Relaxed structures from a DFT study of an adlayer of Al(CH3) on Al-terminated γ-TiAl(110)

They can include metastable forms and reference structures, such as a clean host or a free molecule. Learned potentials proposed many of the starting structures, and made any amorphous part.

A slab (Al66C18H54Ti36), relaxed in rev-vdW-DF2 with the first 48 atoms held:
174
Lattice="12.1905 0 0 -4.0635 11.2331 0 0 0 27.5" pbc="T T F"
Al 0 1.404 6
Al 4.064 1.404 6
Al 8.127 1.404 6
Al 0 4.212 6
Al 4.064 4.212 6
Al 8.127 4.212 6
Al 0 7.021 6
Al 4.064 7.021 6
Al 8.127 7.021 6
Al 0 9.829 6
Al 4.064 9.829 6
Al 8.127 9.829 6
Ti 2.032 0 7.404
Ti 6.095 0 7.404
Ti 10.159 0 7.404
Ti 2.032 2.808 7.404
Ti 6.095 2.808 7.404
Ti 10.159 2.808 7.404
Ti -2.032 5.617 7.404
Ti 2.032 5.617 7.404
Ti 6.095 5.617 7.404
Ti -2.032 8.425 7.404
Ti 2.032 8.425 7.404
Ti 6.095 8.425 7.404
Al 0 1.404 8.808
Al 4.064 1.404 8.808
Al 8.127 1.404 8.808
Al 0 4.212 8.808
Al 4.064 4.212 8.808
Al 8.127 4.212 8.808
Al 0 7.021 8.808
Al 4.064 7.021 8.808
Al 8.127 7.021 8.808
Al 0 9.829 8.808
Al 4.064 9.829 8.808
Al 8.127 9.829 8.808
Ti 2.032 0 10.212
Ti 6.095 0 10.212
Ti 10.159 0 10.212
Ti 2.032 2.808 10.212
Ti 6.095 2.808 10.212
Ti 10.159 2.808 10.212
Ti -2.032 5.617 10.212
Ti 2.032 5.617 10.212
Ti 6.095 5.617 10.212
Ti -2.032 8.425 10.212
Ti 2.032 8.425 10.212
Ti 6.095 8.425 10.212
Al 0.007 1.413 11.562
Al 8.111 1.372 11.625
Al 0.025 4.205 11.627
Al 4.052 4.223 11.645
Al 8.119 4.212 11.607
Al 0.039 7.03 11.596
Al 4.034 7.02 11.647
Al 8.105 7.017 11.553
Al 4.055 9.791 11.646
Al 8.12 9.825 11.603
Al 4.087 1.448 11.656
Al 0.016 9.854 11.656
Ti 2.025 0.083 12.904
Ti 10.126 2.706 12.909
Ti -2.026 5.605 12.894
Ti -2.043 8.438 12.882
Ti 6.134 0.005 13.02
Ti 6.12 11.175 13.015
Ti 6.184 2.881 13.076
Ti 6.041 5.607 13.074
Ti 6.125 8.377 13.083
Ti 1.987 2.844 13.161
Ti 2.047 5.612 13.182
Ti 1.978 8.478 13.249
Al -0.069 1.415 14.211
Al 8.221 6.988 14.186
Al -0.129 7.006 14.258
Al 4.283 1.415 14.412
Al -0.34 4.124 14.397
Al 4.032 4.137 14.44
Al 8.472 4.158 14.418
Al 4.04 7.101 14.411
Al 4.212 9.817 14.432
Al 8.27 9.833 14.372
Al 8.026 1.394 14.545
Al -0.371 9.841 14.484
Al 1.94 10.41 15.501
Al 10.127 0.193 15.607
Al 2.084 0.737 15.556
Al -2.112 7.921 15.655
Al 6.263 4.324 15.762
Al 6.246 7.147 15.789
Al 1.858 7.278 15.917
Al 1.671 4.283 16.008
Al -0.673 5.711 16.556
Al 8.729 5.759 16.587
Al 3.483 2.572 16.89
Al 4.045 5.646 16.851
H 7.708 8.503 16.963
Al 4.506 8.788 17.032
Al 7.849 0.452 17.132
Al -1.863 9.963 17.147
H 11.411 1.635 17.181
C 11.042 0.603 17.331
H 6.327 2.317 17.327
H 0.709 10.404 17.326
H 7.864 3.214 17.409
C 6.77 3.319 17.404
C 6.679 8.474 17.378
H 7.872 11.202 17.444
C 1.661 10.958 17.472
H 6.493 9.548 17.557
H 5.397 0.748 17.68
C 1.456 7.803 17.832
H 0.405 8.131 17.877
H 10.191 3.246 18.035
H 10.468 0.579 18.266
H 2.075 8.57 18.297
H 6.46 3.758 18.359
H 1.573 6.89 18.43
H 6.72 7.979 18.355
H 2.074 10.524 18.39
C 8.187 5.897 18.514
Al 0.645 3.318 18.559
H 7.099 5.969 18.62
C 4.004 2.226 18.801
C 4.359 5.628 18.822
H 1.586 0.903 18.913
H 8.638 6.803 18.947
C 8.094 0.972 19.046
H 3.768 1.179 19.041
H 5.062 2.4 19.024
C 10.73 3.475 18.965
H 8.564 1.962 19.106
H 8.488 5.032 19.119
H 5.283 6.17 19.061
C 4.322 8.944 19.055
C -1.678 9.688 19.105
H 4.485 4.61 19.208
Al -0.598 5.464 19.157
H -1.35 8.654 19.288
H 5.215 9.522 19.345
H 3.546 6.108 19.381
H 3.434 9.454 19.443
H 7.115 1.047 19.546
C 1.054 1.639 19.524
H 3.424 2.842 19.499
H 10.027 4.106 19.547
H 4.366 7.934 19.484
H 8.711 0.28 19.631
H 10.773 2.568 19.588
H -2.652 9.82 19.606
H -0.963 10.364 19.601
H 2.272 4.409 19.779
H 0.119 1.167 19.86
C 1.259 4.769 20.017
H 1.435 5.841 20.205
H 1.669 1.834 20.416
H 7.291 10.193 20.557
H -2.267 6.809 20.689
C -1.259 6.384 20.771
H 0.974 4.318 20.983
H 6.718 6.905 21.085
H -0.576 7.199 21.064
H 10.3 0.176 21.323
C 6.644 10.391 21.43
H -1.269 5.657 21.602
H 5.142 6.372 21.717
Al 5.265 8.992 21.679
C 5.926 7.139 21.817
H 3.121 10.438 21.946
H 2.713 8.708 22.061
C 3.467 9.465 22.332
H 7.318 10.406 22.305
H 6.381 7.002 22.814
H 3.453 9.54 23.434

A slab (Al48Ti36), relaxed in rev-vdW-DF2 with the first 48 atoms held:
84
Lattice="12.1905 0 0 -4.0635 11.2331 0 0 0 27.5" pbc="T T F"
Al 0 1.404 6
Al 4.064 1.404 6
Al 8.127 1.404 6
Al 0 4.212 6
Al 4.064 4.212 6
Al 8.127 4.212 6
Al 0 7.021 6
Al 4.064 7.021 6
Al 8.127 7.021 6
Al 0 9.829 6
Al 4.064 9.829 6
Al 8.127 9.829 6
Ti 2.032 0 7.404
Ti 6.095 0 7.404
Ti 10.159 0 7.404
Ti 2.032 2.808 7.404
Ti 6.095 2.808 7.404
Ti 10.159 2.808 7.404
Ti -2.032 5.617 7.404
Ti 2.032 5.617 7.404
Ti 6.095 5.617 7.404
Ti -2.032 8.425 7.404
Ti 2.032 8.425 7.404
Ti 6.095 8.425 7.404
Al 0 1.404 8.808
Al 4.064 1.404 8.808
Al 8.127 1.404 8.808
Al 0 4.212 8.808
Al 4.064 4.212 8.808
Al 8.127 4.212 8.808
Al 0 7.021 8.808
Al 4.064 7.021 8.808
Al 8.127 7.021 8.808
Al 0 9.829 8.808
Al 4.064 9.829 8.808
Al 8.127 9.829 8.808
Ti 2.032 0 10.212
Ti 6.095 0 10.212
Ti 10.159 0 10.212
Ti 2.032 2.808 10.212
Ti 6.095 2.808 10.212
Ti 10.159 2.808 10.212
Ti -2.032 5.617 10.212
Ti 2.032 5.617 10.212
Ti 6.095 5.617 10.212
Ti -2.032 8.425 10.212
Ti 2.032 8.425 10.212
Ti 6.095 8.425 10.212
Al 0 1.403 11.635
Al 4.062 1.404 11.638
Al 8.129 1.405 11.636
Al 0 4.213 11.635
Al 4.062 4.211 11.637
Al 8.129 4.213 11.637
Al 0 7.023 11.635
Al 4.063 7.02 11.635
Al 8.127 7.019 11.637
Al 0 9.831 11.637
Al 4.064 9.829 11.635
Al 8.127 9.827 11.635
Ti 10.16 -0.001 13.046
Ti 2.026 2.807 13.048
Ti 10.163 2.809 13.048
Ti -2.026 5.618 13.049
Ti 2.03 5.617 13.046
Ti 6.092 5.615 13.049
Ti 2.034 8.427 13.048
Ti 6.093 8.422 13.048
Ti -2.038 11.232 13.049
Ti 6.1 0.001 13.05
Ti 6.097 2.808 13.051
Ti -2.031 8.425 13.05
Al -0.002 1.402 14.369
Al 4.062 1.403 14.368
Al 8.13 1.405 14.369
Al 0.001 4.214 14.37
Al 4.06 4.21 14.369
Al 8.129 4.215 14.369
Al 0.002 7.024 14.369
Al 4.062 7.019 14.369
Al 8.127 7.019 14.368
Al 0.001 9.832 14.368
Al 4.065 9.829 14.369
Al 8.125 9.826 14.369
